Relaxed surfaces of K2Mo3S13 (P31m)

Miller indices refer to the conventional cell with roughly a = 9.9 Å, c = 5.8 Å. A slab's termination, or an adsorbate's site, needn't be the most stable one. Unless it was free, the lattice is the bulk crystal's, which may come from another functional.

A (10-10) slab (4 K, 6 Mo and 26 S atoms), relaxed in r2SCAN+rVV10:
36
Lattice="5.6191 0 0 0 9.9475 0 0 0 30.9923" pbc="T T F"
S 2.294 6.998 7.709
S 4.302 6.737 8.165
K 3.478 9.774 8.591
S 2.939 3.545 8.66
S 1.134 4.048 9.46
Mo 2.797 5.784 9.795
S 1.124 6.925 11.132
S 2.057 1.057 11.172
S 4.113 1.394 11.23
Mo 2.74 3.421 11.151
S 4.521 4.973 11.184
S 2.941 7.839 11.197
Mo 2.735 5.76 12.517
S 1.092 4.016 12.815
S 2.897 3.545 13.633
K 3.193 9.945 14.084
S 4.092 6.762 14.293
S 2.037 6.939 14.562
S 2.037 1.966 16.43
S 4.092 1.788 16.7
K 3.193 4.971 16.909
S 2.897 8.518 17.36
S 1.092 8.99 18.177
Mo 2.735 0.786 18.475
S 2.941 2.865 19.795
S 2.057 6.031 19.82
S 4.113 6.368 19.762
Mo 2.74 8.395 19.841
S 4.521 9.946 19.809
S 1.124 1.951 19.86
Mo 2.797 0.81 21.197
S 1.134 9.022 21.532
S 2.939 8.519 22.332
K 3.478 4.8 22.401
S 4.302 1.763 22.827
S 2.294 2.024 23.284

A (10-10) slab (6 K, 9 Mo and 39 S atoms), relaxed in r2SCAN+rVV10 with the first 20 atoms held:
54
Lattice="5.6191 0 0 0 9.9475 0 0 0 39.6071" pbc="T T F"
S 2.09 6.942 14.597
S 2.09 1.968 16.395
S 4.161 1.798 16.69
K 3.266 4.974 16.932
S 2.961 8.517 17.326
S 1.129 8.985 18.136
Mo 2.778 0.786 18.442
S 4.557 0 19.804
S 1.129 1.925 19.804
S 2.961 2.861 19.804
S 2.09 6.011 19.804
S 4.161 6.352 19.804
Mo 2.778 8.376 19.804
Mo 2.778 0.786 21.165
S 1.129 8.985 21.471
S 2.961 8.517 22.282
K 3.266 4.974 22.675
S 4.161 1.798 22.917
S 2.09 1.968 23.212
S 2.09 6.942 25.01
S 2.336 7.035 7.735
S 4.343 6.766 8.183
K 3.536 9.804 8.603
S 2.983 3.581 8.671
S 1.179 4.082 9.477
Mo 2.842 5.815 9.815
S 2.105 1.086 11.171
S 4.161 1.423 11.237
Mo 2.788 3.45 11.163
S 4.569 5.001 11.197
S 1.172 6.954 11.161
S 2.992 7.867 11.221
Mo 2.785 5.783 12.538
S 1.143 4.038 12.831
S 2.949 3.565 13.642
K 3.244 0 14.072
S 4.145 6.776 14.316
S 4.145 6.776 25.291
K 3.244 0 25.535
S 2.949 3.565 25.965
S 1.143 4.038 26.776
Mo 2.785 5.783 27.069
S 2.105 1.086 28.436
S 4.161 1.423 28.37
Mo 2.788 3.45 28.444
S 4.569 5.001 28.411
S 1.172 6.954 28.446
S 2.992 7.867 28.386
Mo 2.842 5.815 29.792
S 1.179 4.082 30.13
S 2.983 3.581 30.936
K 3.536 9.804 31.004
S 4.343 6.766 31.424
S 2.336 7.035 31.872
